Relaxed structures from a DFT study of Ca on In's site at the coherent twin boundary on (111) in InAs (F-43m)

They can include metastable forms and reference structures, such as a clean host or a free molecule. Learned potentials proposed many of the starting structures, and made any amorphous part.

A guest at one site (As120CaIn119, charge -1), relaxed in r2SCAN:
240
Lattice="12.9594 -7.4821 0 0 14.9643 0 0 0 35.287" pbc="T T T"
Ca 0 0 0.008
As 6.481 -3.742 2.635
As 10.81 -3.747 2.627
As 4.31 -0.006 2.627
As 8.641 0 2.644
As 2.151 3.735 2.627
As 6.48 3.74 2.635
As 10.801 3.752 2.627
As 0.001 7.483 2.635
As 4.321 7.482 2.644
As 8.651 7.476 2.627
As 2.16 11.235 2.627
As 0.001 0 2.804
In 8.648 -4.993 3.502
In 10.803 -1.258 3.507
In 6.471 -1.243 3.507
In 4.313 2.49 3.502
In 8.649 2.501 3.507
In 2.159 6.224 3.507
In 6.491 6.239 3.507
In 0.001 9.985 3.502
In 4.313 9.983 3.507
In 2.155 -1.243 3.568
In 0.001 2.487 3.568
In 10.807 6.239 3.568
As 8.642 -4.99 6.157
As 2.186 -1.262 6.21
As 6.483 -1.252 6.161
As 10.803 -1.243 6.161
As 0.001 2.523 6.21
As 4.318 2.493 6.157
As 8.635 2.494 6.161
As 2.158 6.24 6.161
As 6.478 6.23 6.161
As 10.775 6.22 6.21
As 0.001 9.979 6.157
As 4.326 9.976 6.161
In 8.646 -2.494 7.04
In 6.478 1.243 7.04
In 10.798 1.252 7.04
In 4.315 4.988 7.04
In 2.163 8.734 7.04
In 6.484 8.725 7.04
In 10.801 -6.235 7.05
In 4.34 -2.505 7.074
In 2.16 1.247 7.05
In 0.001 5.011 7.074
In 8.621 4.977 7.074
In 0.001 12.471 7.05
As 10.798 -6.234 9.71
As 4.328 -2.499 9.727
As 8.642 -2.495 9.702
As 2.161 1.248 9.71
As 6.478 1.245 9.702
As 10.798 1.249 9.702
As 0 4.998 9.727
As 4.317 4.988 9.702
As 8.631 4.983 9.727
As 2.161 8.731 9.702
As 6.481 8.727 9.702
As 0 12.468 9.71
In 8.638 -4.988 10.584
In 2.16 -1.248 10.583
In 6.487 -1.246 10.588
In 10.794 -1.241 10.588
In -0.001 2.495 10.583
In 4.32 2.494 10.584
In 8.636 2.487 10.588
In 2.164 6.241 10.588
In 6.472 6.236 10.588
In 10.798 6.234 10.583
In -0.001 9.975 10.584
In 4.322 9.969 10.588
As 8.638 -4.987 13.23
As 2.16 -1.247 13.231
As 6.482 -1.245 13.234
As 10.797 -1.245 13.234
As 0 2.494 13.231
As 4.321 2.495 13.23
As 8.64 2.491 13.234
As 2.162 6.237 13.234
As 6.477 6.237 13.234
As 10.799 6.235 13.231
As 0 9.975 13.23
As 4.32 9.973 13.234
In 6.478 -3.741 14.11
In 10.799 -3.741 14.109
In 0 0 14.11
In 4.319 0 14.109
In 8.639 0 14.118
In 2.16 3.741 14.109
In 6.48 3.741 14.11
In 10.799 3.741 14.109
In 0 7.481 14.11
In 4.319 7.482 14.118
In 8.639 7.482 14.109
In 2.159 11.223 14.109
As 6.479 -3.74 16.755
As 10.799 -3.741 16.754
As 0 0 16.756
As 4.319 0 16.754
As 8.639 0 16.762
As 2.16 3.741 16.754
As 6.48 3.742 16.755
As 10.799 3.741 16.754
As 0 7.481 16.755
As 4.319 7.482 16.762
As 8.639 7.482 16.754
As 2.159 11.223 16.754
In 10.799 -6.235 17.636
In 4.319 -2.494 17.637
In 8.639 -2.496 17.636
In 2.16 1.247 17.636
In 6.478 1.248 17.636
In 10.801 1.248 17.636
In -0.001 4.987 17.637
In 4.319 4.986 17.636
In 8.64 4.989 17.637
In 2.158 8.73 17.636
In 6.48 8.73 17.636
In -0.001 12.47 17.636
As 10.799 -6.235 20.28
As 4.319 -2.494 20.28
As 8.638 -2.495 20.279
As 2.16 1.248 20.28
As 6.479 1.249 20.279
As 10.801 1.247 20.279
As 0 4.988 20.28
As 4.321 4.987 20.279
As 8.64 4.989 20.28
As 2.158 8.729 20.279
As 6.48 8.731 20.279
As 0 12.47 20.28
In 8.639 -4.988 21.166
In 2.158 -1.246 21.162
In 6.479 -1.245 21.159
In 10.797 -1.248 21.159
In -0.001 2.493 21.162
In 4.319 2.494 21.166
In 8.64 2.493 21.159
In 2.161 6.235 21.159
In 6.479 6.237 21.159
In 10.8 6.236 21.162
In -0.001 9.977 21.166
In 4.318 9.975 21.159
As 8.638 -4.987 23.805
As 2.158 -1.246 23.802
As 6.48 -1.243 23.799
As 10.796 -1.248 23.799
As 0 2.492 23.802
As 4.321 2.495 23.805
As 8.643 2.492 23.799
As 2.163 6.234 23.799
As 6.479 6.239 23.799
As 10.801 6.236 23.802
As 0 9.974 23.805
As 4.316 9.974 23.799
In 6.472 -3.737 24.684
In 10.8 -3.741 24.692
In -0.001 0 24.699
In 4.319 -0.001 24.692
In 8.639 0 24.696
In 2.158 3.741 24.692
In 6.486 3.745 24.684
In 10.798 3.742 24.692
In -0.001 7.474 24.684
In 4.319 7.482 24.696
In 8.64 7.481 24.692
In 2.16 11.224 24.692
As 6.463 -3.731 27.329
As 10.801 -3.745 27.339
As 0 0 27.347
As 4.316 0.001 27.339
As 8.64 0 27.346
As 2.16 3.737 27.339
As 10.803 3.744 27.34
As 6.497 3.751 27.329
As 0 7.463 27.329
As 4.32 7.482 27.346
As 8.644 7.484 27.339
As 2.157 11.226 27.339
In 8.623 -4.978 28.2
In 10.798 -1.254 28.23
In 2.16 -1.246 28.241
In 6.475 -1.241 28.23
In 0.001 2.493 28.241
In 4.338 2.504 28.2
In 8.648 2.496 28.23
In 2.163 6.228 28.23
In 6.486 6.241 28.23
In 10.802 6.236 28.241
In 0.001 9.957 28.2
In 4.313 9.979 28.23
As 8.61 -4.971 30.827
As 4.35 2.511 30.827
As 0 9.941 30.828
As 10.8 -1.259 30.87
As 2.149 -1.241 30.876
As 6.47 -1.241 30.87
As 0 2.48 30.875
As 8.65 2.5 30.87
As 2.16 6.223 30.87
As 6.49 6.241 30.87
As 10.812 6.242 30.875
As 4.31 9.982 30.87
In 10.754 -6.208 31.742
In 8.63 -2.492 31.75
In 10.804 1.237 31.75
In 2.207 1.273 31.742
In 6.488 1.255 31.75
In 4.331 4.991 31.749
In 2.157 8.719 31.75
In 6.473 8.737 31.75
In 0.001 12.417 31.742
In 4.307 -2.486 31.762
In 0.001 4.972 31.762
In 8.655 4.996 31.762
As 10.688 -6.17 34.342
As 2.273 1.311 34.342
As 0.001 12.34 34.342
As 4.302 -2.484 34.406
As 8.608 -2.47 34.393
As 10.795 1.206 34.393
As 6.518 1.263 34.393
As 0.001 4.966 34.406
As 4.353 5.012 34.393
As 8.659 4.999 34.406
As 2.166 8.688 34.393
As 6.443 8.745 34.393
In 6.461 -3.73 35.271
In 10.755 -3.734 35.251
In 4.349 0.036 35.251
In 8.64 0 35.282
In 2.206 3.747 35.251
In 10.818 3.699 35.251
In 6.5 3.752 35.271
In 0.001 7.46 35.271
In 4.321 7.482 35.282
In 8.613 7.518 35.251
In 2.144 11.181 35.251
